Relaxed structures: amorphous Ge21Sn6S45Se28

A learned potential made each cell by melting and quenching, and DFT then relaxed it at 0 K.

A cell of the glass, with its volume free (21 Ge, 45 S, 28 Se and 6 Sn atoms), relaxed in r2SCAN+rVV10:
100
Lattice="14.1837 0 0 0 14.1837 0 0 0 14.1837" pbc="T T T"
S 0.439 13.566 0.115
Se 13.871 5.866 0.356
S 5.781 1.755 0.463
Se 2.031 8.804 0.654
Ge 12.456 13.595 0.724
Se 11.723 1.618 0.883
Ge 9.414 12.03 0.89
S 5.064 12.73 1.098
Se 1.736 2.542 1.176
S 6.421 7.857 1.18
S 8.466 8.103 1.222
S 0.139 9.649 1.15
S 8.226 4.493 1.347
S 8.566 13.934 1.709
S 3.81 14.007 2.095
Sn 0.625 11.757 2.382
S 4.759 4.311 2.726
S 10.183 11.035 2.718
S 12.721 12.961 2.821
S 1.514 5.708 3.106
Ge 8.895 9.297 3.115
Ge 1.009 3.522 3.19
Ge 6.956 4.453 3.201
S 12.999 3.272 3.438
Ge 6.105 7.844 3.382
Se 2.761 12.688 3.477
S 3.943 7.906 3.782
Ge 3.54 5.715 4.007
S 6.945 9.771 4.102
S 7.432 2.673 4.476
S 7.289 6.271 4.462
Se 12.29 9.095 4.506
S 10.649 0.909 4.565
S 0.87 10.436 4.584
Se 10.213 8.036 4.664
Se 2.097 2.297 4.902
S 10.506 4.596 5.434
Ge 9.465 2.607 5.479
Ge 12.597 3.782 5.577
S 14.098 13.817 5.68
S 11.755 10.932 5.834
Ge 13.939 11.649 6.026
S 5.098 0.637 6.137
S 3.421 5.47 6.231
Ge 12.055 0.394 6.283
S 14.074 5.292 6.321
Ge 1.739 4.011 6.489
Se 4.334 11.336 6.649
S 12.723 2.306 7.227
Sn 1.089 8.303 7.246
Se 5.104 2.499 7.339
S 5.092 7.827 7.483
Se 8.959 1.82 7.651
Se 12.468 7.83 7.676
Ge 4.599 13.387 7.742
Se 11.068 13.155 7.804
Se 8.428 10.037 7.915
Sn 5.863 9.987 8.219
Se 0.485 10.978 8.183
Sn 11.964 10.513 8.508
S 1.608 3.424 8.636
Se 7.839 3.588 8.695
S 2.673 14.148 8.653
Ge 3.362 2.083 8.94
S 8.084 13.238 8.95
Ge 4.095 7.187 9.382
S 4.783 5.043 9.451
S 1.936 7.53 9.527
S 8.653 11.421 9.644
Se 5.976 13.507 9.667
Se 9.355 6.546 9.815
Ge 11.642 7.246 9.803
S 9.308 4.367 10.138
Se 13.873 0.035 10.227
Se 5.122 10.331 10.634
S 13.184 5.929 10.711
Se 11.715 0.539 10.966
S 3.961 2.133 11.136
S 11.421 9.069 11.149
Se 5.355 8.059 11.211
Ge 4.389 4.287 11.527
S 0.325 10.299 11.951
Sn 0.873 12.734 12.022
S 0.302 2.914 12.058
Se 3.417 13.029 12.064
Se 2.16 9.287 12.378
S 6.332 4.901 12.519
Se 7.469 12.771 12.557
Sn 12.206 2.381 12.71
S 8.538 2.003 12.81
Se 2.796 5.534 12.78
Ge 12.32 5.983 12.754
S 10.815 4.365 12.965
Se 11.074 7.984 13.088
Ge 1.09 4.149 13.716
S 11.159 12.257 13.669
Ge 7.122 3.375 13.909
S 7.793 11.038 13.9
Se 3.81 11.549 13.891
Ge 7.525 0.436 14.053

A cell of the glass, with its volume free (21 Ge, 45 S, 28 Se and 6 Sn atoms), relaxed in r2SCAN+rVV10:
100
Lattice="14.3644 0 0 0 14.3644 0 0 0 14.3644" pbc="T T T"
Ge 5.458 2.142 0.269
Se 6.858 4.018 0.408
S 13.065 5.929 0.696
Se 8.086 11.249 0.909
S 6.505 0.267 0.957
Ge 1.861 1.435 1.115
S 0.199 2.96 1.106
Ge 0.435 7.179 1.206
Ge 12.183 9.475 1.515
S 3.767 2.502 1.679
S 9.996 2.838 1.802
S 14.341 9.198 2.071
Se 11.832 11.751 2.075
Se 5.629 8.191 2.419
Ge 7.952 3.491 2.451
S 10.827 8.034 2.506
S 1.569 14.044 2.463
Ge 9.515 11.772 2.7
S 1.462 6.04 2.836
Ge 0.308 4.119 3.008
S 12.478 0.858 3.257
S 8.324 5.54 3.26
Se 5.328 12.415 3.317
S 9.303 13.92 3.299
Ge 11.367 2.74 3.612
S 12.612 4.585 3.802
Ge 6.353 6.41 3.842
S 6.694 2.368 3.904
S 4.198 9.002 3.891
Sn 6.967 14.308 3.874
Sn 0.367 0.819 4.229
S 8.861 10.427 4.362
S 4.727 5.055 4.478
Ge 10.579 8.999 4.517
Se 1.562 3.022 4.662
Se 1.485 11.815 5.229
S 9.934 2.655 5.324
S 12.376 10.074 5.255
S 7.028 7.54 5.651
Ge 5.2 12.308 5.66
Ge 5.281 8.903 5.888
Se 10.01 7.222 6.046
S 11.118 13.433 5.977
Se 0.406 13.635 6.252
S 6.324 14.132 6.268
S 3.226 11.561 6.517
Ge 10.945 1.2 6.675
S 12.063 6.649 6.665
S 6.301 10.688 6.743
S 13.037 1.941 6.943
Sn 4.85 5.476 6.894
Se 3.739 7.744 7.301
Sn 12.524 8.918 7.393
S 3.373 3.584 7.48
S 11.769 12.651 7.749
Se 7.111 4.665 7.866
S 10.056 11.453 8.011
Se 0.501 9.077 8.37
S 9.907 1.304 8.646
Se 14.315 4.763 8.799
Ge 12.687 3.035 8.873
Se 10.343 3.453 9.069
Se 7.046 8.569 9.097
Se 10.758 9.701 9.096
Ge 7.664 6.328 9.425
S 3.574 3.353 9.5
S 3.709 10.182 9.668
S 9.873 6.486 9.923
S 0.766 1.394 10.008
Ge 1.427 3.535 10.215
S 2.111 6.902 10.283
S 0.64 11.961 10.373
Se 8.488 12.516 10.363
Se 14.292 9.892 10.509
Se 3.713 13.762 10.452
S 13.178 1.653 10.566
Sn 5.192 8.666 10.859
Se 4.127 6.338 11.032
Ge 2.776 11.674 11.024
S 13.148 6.706 11.43
S 7.049 5.629 11.493
S 10.078 11.769 11.725
S 6.872 12.826 11.945
Ge 8.939 6.721 11.98
Ge 0.915 6.295 12.08
Se 11.453 13.361 12.187
S 1.294 4.116 12.384
S 4.975 1.943 12.494
Se 8.531 9.009 12.606
Ge 3.652 0.149 12.667
Se 6.281 9.018 13.169
Se 1.444 0.715 13.271
Ge 12.119 7.009 13.387
Se 2.803 11.194 13.358
Se 10.202 5.616 13.59
S 11.944 9.223 13.648
Se 10.256 0.438 13.726
S 1.699 7.564 13.751
Sn 8.147 13.402 13.889
Se 4.406 12.772 14.133

A cell of the glass, with its volume free (21 Ge, 45 S, 28 Se and 6 Sn atoms), relaxed in r2SCAN+rVV10:
100
Lattice="14.5251 0 0 0 14.5251 0 0 0 14.5251" pbc="T T T"
Ge 10.2 10.951 0.061
S 0.041 3.586 0.18
Se 3.097 6.234 0.381
Se 1.9 13.808 0.829
S 13.044 1.326 0.909
Se 9.179 1.42 0.853
S 12.011 10.292 1.186
Ge 4.838 7.474 1.438
S 12.671 13.987 1.451
Se 8.565 10.49 1.683
S 8.231 3.11 1.974
Se 6.709 6.271 2.247
S 6.472 2.257 2.563
S 13.353 6.243 2.639
Ge 10.53 9.712 2.78
Se 3.835 1.146 2.921
S 4.087 8.983 2.909
S 2.754 13.752 2.865
Ge 10.268 1.332 2.952
Se 9.916 7.458 3.025
S 11.499 13.937 3.123
Se 11.746 3.183 3.152
S 6.91 13.152 3.266
Se 0.275 2.083 3.428
Se 14.334 9.594 3.515
Se 0.472 7.345 3.59
Ge 7.062 0.698 4.12
Ge 11.709 6.465 4.181
Ge 2.402 2.333 4.411
S 3.122 4.457 4.397
Se 6.323 6.127 4.558
S 10.98 10.755 4.72
Sn 5.477 8.507 4.839
S 9.117 1.16 4.858
S 7.455 9.928 4.948
Se 10.805 4.405 4.962
S 14.316 13.178 5.118
Ge 6.6 11.979 5.159
Ge 0.031 0.869 5.423
Ge 12.798 9.597 5.354
S 4.426 11.806 5.631
S 5.561 0.828 5.761
S 12.313 7.531 6.043
Se 0.015 4.719 6.168
Se 2.229 7.743 6.2
Ge 2.292 5.337 6.31
S 2.016 1.325 6.376
S 12.75 1.691 6.434
S 4.231 8.306 6.948
S 7.83 12.744 6.872
Se 4.83 3.345 7.079
Ge 13.432 12.685 7.099
S 11.213 13.007 7.234
Se 13.774 10.364 7.39
Ge 6.555 14.443 7.549
S 3.501 4.872 8.109
Sn 4.552 11.592 8.074
S 11.638 4.697 8.4
Ge 13.883 4.741 8.434
Ge 13.367 1.298 8.528
S 7.779 1.494 8.515
S 14.502 13.874 8.677
S 4.981 13.809 8.964
Ge 6.116 2.927 9.058
S 6.093 9.954 9.055
Se 2.255 11.051 9.078
S 7.21 4.823 9.333
Ge 11.044 13.599 9.371
S 11.396 1.268 9.598
Se 0.235 2.862 9.598
Se 14.479 6.707 9.634
Se 9.775 7.358 9.97
Se 8.924 13.065 10.278
Ge 11.194 5.507 10.456
S 4.789 2.129 10.627
S 12.337 12.484 10.836
Se 2.447 12.481 10.974
Se 6.274 10.742 11.104
S 4.792 6.163 11.327
Se 13.287 6.026 11.536
Sn 7.867 4.966 11.673
S 10.172 4.027 11.761
S 1.935 4.386 11.875
Se 8.443 7.428 11.908
Ge 10.385 12.12 11.868
S 2.545 8.78 12.184
Sn 3.919 10.765 12.173
Se 0.565 0.703 12.314
Sn 4.409 3.88 12.295
S 10.156 10.023 12.545
Sn 12.504 1.168 12.688
Ge 4.025 7.346 13.017
Ge 1.534 2.662 13.187
S 6.679 3.858 13.406
S 12.869 3.641 13.657
S 10.186 13.088 13.881
S 3.523 2.392 14.112
S 5.718 8.394 14.101
Se 3.893 13.709 14.092
S 4.6 11.626 14.343

A cell of the glass, with its volume free (21 Ge, 45 S, 28 Se and 6 Sn atoms), relaxed in r2SCAN+rVV10:
100
Lattice="14.3026 0 0 0 14.3026 0 0 0 14.3026" pbc="T T T"
Ge 0.708 9.027 0.082
S 6.791 4.345 0.259
S 11.275 13.498 0.515
S 10.105 2.722 0.612
Ge 12.286 9.831 0.746
S 13.251 7.823 0.804
Ge 1.356 1.975 1.037
S 7.856 14.012 1.02
S 2.863 6.926 1.25
Ge 7.358 8.1 1.323
S 3.444 1.318 1.411
Se 6.985 10.396 1.552
Se 2.441 9.041 1.718
Ge 3.034 13.446 1.665
S 9.454 7.543 1.83
Se 9.592 12.818 1.798
S 7.23 1.082 2.421
Ge 9.056 2.4 2.559
Sn 6.562 4.895 2.68
S 1.106 12.998 2.707
S 5.933 7.202 2.801
S 11.949 10.738 2.811
S 4.684 12.589 2.868
S 0.327 2.279 2.977
S 8.75 4.384 3.519
Se 8.033 10.585 3.686
Ge 9.504 8.689 3.753
Se 10.505 1.209 4.042
Se 5.053 3.357 4.012
Ge 1.083 0.452 4.079
Se 3.024 4.516 4.1
S 11.68 9.168 4.084
Ge 4.047 13.125 4.971
S 3.041 0.827 5.117
S 8.767 7.286 5.303
Se 12.992 3.894 5.455
S 3.303 6.15 5.538
Se 13.7 14.203 5.611
S 2.786 11.432 5.659
Se 6.234 13.185 5.866
Ge 10.005 2.345 6.068
Se 10.852 4.559 6.104
Se 5.321 8.92 6.526
S 7.841 2.209 6.576
Se 9.033 11.03 6.611
Ge 13.301 1.925 6.801
Se 0.089 9.522 6.866
S 6.721 5.527 7.022
Sn 7.828 8.787 6.978
S 11.496 7.636 7.287
S 3.002 5.367 7.402
Se 11.269 1.276 7.812
Sn 2.315 11.922 8.002
S 0.778 2.154 8.139
Ge 7.461 3.731 8.212
Se 0.786 7.731 8.193
Se 14.093 11.452 8.159
Ge 5.011 5.494 8.437
Sn 5.874 12.945 8.396
Se 10.417 11.155 8.555
Ge 4.89 9.279 8.823
Ge 12.938 7.016 8.86
Se 3.583 13.94 8.913
Ge 10.547 8.802 8.957
S 12.629 4.802 9.065
S 7.672 0.068 9.195
S 8.492 7.975 9.167
S 2.892 9.993 9.375
Se 5.482 3.399 9.48
Se 9.378 4.056 9.642
Se 6.507 10.811 9.646
Ge 0.086 3.63 9.677
Se 5.1 7.242 10.081
S 1.876 4.599 10.622
Se 11.959 8.149 10.733
Se 13.127 13.695 10.906
S 12.029 11.792 11.069
S 0.901 12.953 11.105
Ge 7.988 14.206 11.399
S 13.725 2.489 11.494
S 9.963 0.903 11.641
S 8.536 4.602 11.589
S 2.996 1.466 12.08
Ge 1.448 3.069 12.219
Se 1.66 8.248 12.351
Se 8.057 12.07 12.416
S 6.599 1.24 12.55
S 4.37 5.386 12.588
Ge 1.77 14.053 12.862
Sn 8.626 2.534 12.966
Sn 10.54 12.08 12.985
Se 5.268 9.017 13.203
S 7.017 7.699 13.449
Ge 3.559 7.334 13.462
S 10.476 9.784 13.777
S 3.057 12.525 13.923
S 0.129 0.519 14.144
S 4.775 4.149 14.155
S 13.999 11.004 14.175
S 1.358 3.942 14.281

A cell of the glass, with its volume free (21 Ge, 45 S, 28 Se and 6 Sn atoms), relaxed in r2SCAN+rVV10:
100
Lattice="14.1298 0 0 0 14.1298 0 0 0 14.1298" pbc="T T T"
Ge 8.031 8.144 0.336
S 3.571 1.15 0.559
Ge 1.656 2.324 0.575
Ge 11.023 12.643 0.945
Sn 12.11 2.315 1.177
S 13.544 6.527 1.387
Se 7.274 2.213 1.456
S 2.224 4.329 1.468
Se 10.552 4.404 1.623
Se 3.16 7.766 1.741
S 0.18 1.343 1.908
Se 8.901 12.202 1.919
S 7.506 8.987 2.308
S 0.636 9.877 2.514
S 12.627 12.463 2.473
Se 0.379 4.903 2.555
Se 5.737 12.794 2.566
S 11.349 8.953 2.689
Ge 13.473 8.203 2.935
S 11.007 1.353 3.145
Se 6.047 5.355 3.104
Ge 6.344 0.891 3.185
S 4.14 9.058 3.208
Sn 8.989 2.701 3.331
Ge 7.434 7.191 3.649
S 2.021 12.633 3.552
Ge 11.518 10.92 3.702
S 9.565 6.539 3.751
S 4.323 1.492 3.989
S 9.522 11.883 4.016
Ge 3.974 13.398 4.049
Sn 2.168 10.196 4.531
S 7.836 1.082 4.81
Se 9.44 4.762 5.007
Se 13.777 7.075 5.026
Se 13.275 0.484 5.17
S 13.605 2.671 5.242
Ge 5.612 5.727 5.422
S 6.621 7.723 5.66
S 3.417 5.625 5.794
Se 12.488 10.828 5.869
S 4.759 12.587 6.032
Ge 12.667 8.53 6.535
S 2.442 1.403 6.674
S 10.395 2.46 6.749
Se 6.78 4.207 6.866
Ge 0.509 0.369 7.096
Ge 12.539 2.942 7.176
S 10.727 7.644 7.301
Ge 3.372 13.631 7.401
Se 3.213 6.984 7.526
S 5.129 3.024 7.686
S 9.621 12.285 7.728
S 13.181 4.978 7.843
Se 1.35 12.43 7.856
S 0.012 8.745 8.215
S 11.144 13.504 8.391
Ge 9.984 1.344 8.632
S 13.451 1.524 8.659
Ge 11.438 6.045 8.725
S 7.8 0.886 8.826
S 4.752 6.389 8.994
S 4.476 0.163 9.225
S 6.622 11.364 9.318
Ge 4.236 4.23 9.356
Se 9.544 4.73 9.398
Ge 8.237 12.874 9.363
S 2.076 3.751 9.524
S 11.025 9.952 9.738
Ge 12.921 8.817 10.096
Se 3.379 10.619 10.091
Ge 4.909 12.415 10.317
Se 10.635 2.903 10.386
Se 1.187 5.558 10.547
S 12.167 6.805 10.701
Se 13.419 12.881 10.791
S 4.801 3.498 11.418
Sn 11.213 11.701 11.357
S 9.18 13.024 11.39
Sn 1.412 11.41 11.541
Se 6.936 3.951 11.587
S 2.082 14.08 11.56
Se 6.961 6.276 11.812
S 0.201 9.219 11.751
S 3.415 7.501 12.051
S 2.085 5.907 12.482
Se 5.612 13.194 12.464
Se 0.452 2.375 12.57
Se 7.363 9.667 12.784
Ge 3.394 13.571 13.24
S 12.98 3.669 13.344
Sn 14 13.785 13.427
S 5.35 10.035 13.637
Se 11.166 0.456 13.659
Se 9.768 5.196 13.69
Se 11.496 10.746 13.687
S 10.062 7.362 13.899
Ge 4.459 7.994 13.945
S 6.44 6.483 13.997
Se 2.293 11.565 14.01

A cell of the glass, with its volume free (21 Ge, 45 S, 28 Se and 6 Sn atoms), relaxed in r2SCAN+rVV10:
100
Lattice="14.214 0 0 0 14.214 0 0 0 14.214" pbc="T T T"
Se 12.809 7.264 0.004
S 12.975 13.009 0.049
Se 7.617 0.837 0.071
Ge 4.293 6.886 0.064
Se 10.534 3.531 0.216
Sn 3.555 13.123 0.285
S 5.34 4.964 0.446
Ge 4.987 10.323 0.645
Se 1.468 9.928 1.007
S 1.824 0.057 1.418
Se 8.722 4.243 1.512
S 12.312 13.987 1.759
Se 4.759 8.372 1.882
S 5.035 12.153 1.932
S 11.774 10.312 2
S 9.016 12.347 2.242
Ge 12.767 6.565 2.288
Se 2.439 3.714 2.49
Se 13.007 4.194 2.542
S 10.646 7.063 2.824
Ge 11.197 12.32 2.769
Se 8.326 0.034 3.177
S 3.467 5.46 3.324
S 0.106 7.856 3.274
Se 5.947 2.435 3.351
Se 7.102 6.036 3.587
Ge 13.058 9.655 3.735
Se 0.592 3.704 3.93
S 0.406 11.217 3.97
Ge 5.365 4.594 4.187
S 0.269 0.339 4.735
S 7.127 13.473 4.789
S 11.31 12.855 4.926
S 9.62 3.857 5.162
Sn 10.863 7.294 5.235
Sn 5.159 0.986 5.333
S 3.099 8.936 5.296
Ge 13.513 12.632 5.29
Se 5.307 8.767 5.473
Se 3.656 13.071 5.529
S 11.948 9.428 5.616
S 3.092 2.366 5.837
Ge 2.039 0.47 6.118
Sn 7.854 5.324 6.098
S 12.534 5.835 6.157
S 2.322 7.295 6.201
Se 12.457 2.149 6.374
S 5.467 4.726 6.411
S 8.851 7.544 6.513
Ge 11.188 4.133 6.697
S 13.828 11.773 7.311
Se 6.403 1.39 7.599
Se 0.947 4.361 7.657
Sn 5.351 9.607 7.901
S 6.667 11.651 8.041
Ge 14.088 2.298 8.088
S 1.174 0.49 8.204
S 8.157 4.296 8.425
Ge 2.089 7.959 8.357
Se 10.433 10.203 8.454
Se 10.87 14.036 8.517
S 14.084 8.108 8.569
Ge 12.01 11.988 8.593
Se 4.694 0.395 8.849
Se 10.242 4.679 8.849
Se 3.013 10.085 8.81
S 6.388 7.72 9.109
S 3.046 6.462 9.744
Se 5.822 12.741 9.748
Ge 1.512 4.864 9.875
S 13.109 2.247 10.094
Se 8.127 1.401 10.378
Se 7.85 8.696 10.436
Ge 11.254 9.954 10.643
S 12.929 11.439 10.572
Ge 13.772 7.577 10.689
Ge 9.841 14.028 10.677
S 2.483 3.108 10.88
S 11.606 7.812 11.127
S 13.997 5.427 11.188
S 8.676 12.154 11.188
Ge 0.63 2.004 11.465
S 1.142 14.042 11.832
S 0.879 8.933 11.865
S 7.781 4.425 12.037
S 4.77 7.7 12.264
S 10.973 0.664 12.351
Se 9.834 10.732 12.398
Sn 9.067 2.306 12.626
Ge 6.815 8.526 12.581
S 4.599 14.141 12.571
S 6.568 10.637 13.366
Se 14.071 2.548 13.648
Se 5.499 1.587 13.727
S 2.925 10.725 13.705
Ge 0.385 0.256 13.888
Ge 0.823 8.006 13.893
Ge 7.472 5.336 13.99
S 8.05 7.507 14.13
S 2.15 6.225 14.187
